Relaxed structures: Cmce Ga(111) on R3m GeTe(11-20)

2 cells of Ga(111) on 2 of GeTe(11-20), with [1-10] along [1-10-1]; the film is strained by +2.4% and −2.4% in the plane and +0.2% along its normal. The learned potential PET-MAD placed the film on the substrate, for up to three pairs of terminations. DFT then relaxed up to 6 Å on each side of the interface, with the rest of the substrate held and the rest of the film rigid, and the same atoms of each slab alone.

The strained slab of Cmce Ga(111) alone (Ga32), relaxed in r2SCAN+rVV10:
32
Lattice="4.3195 0 0 0.562 12.0039 0 0 0 22.4" pbc="T T F"
Ga 2.85 2.688 6.464
Ga 0.999 8.689 6.457
Ga 1.918 0.239 6.579
Ga 2.173 5.054 6.607
Ga 4.371 6.25 6.572
Ga 4.598 11.043 6.626
Ga 0.643 2.332 7.587
Ga 3.11 8.352 7.585
Ga 0.754 0.027 9.02
Ga 3.199 6.029 9.009
Ga 2.018 3.703 9.393
Ga 4.469 9.705 9.407
Ga 3.965 2.299 10.001
Ga 2.096 8.297 9.995
Ga 0.882 5.882 10.474
Ga 3.32 11.884 10.477
Ga 1.018 3.543 11.94
Ga 3.459 9.544 11.94
Ga 4.224 1.073 12.363
Ga 2.345 7.075 12.363
Ga 4.269 5.685 13.08
Ga 2.39 11.687 13.08
Ga 3.062 3.348 13.308
Ga 1.183 9.35 13.308
Ga 3.226 1.128 14.761
Ga 1.348 7.13 14.761
Ga 4.061 4.277 15.707
Ga 2.182 10.279 15.707
Ga 1.883 3.103 15.831
Ga 4.324 9.105 15.831
Ga 1.014 0.647 15.879
Ga 3.454 6.649 15.879
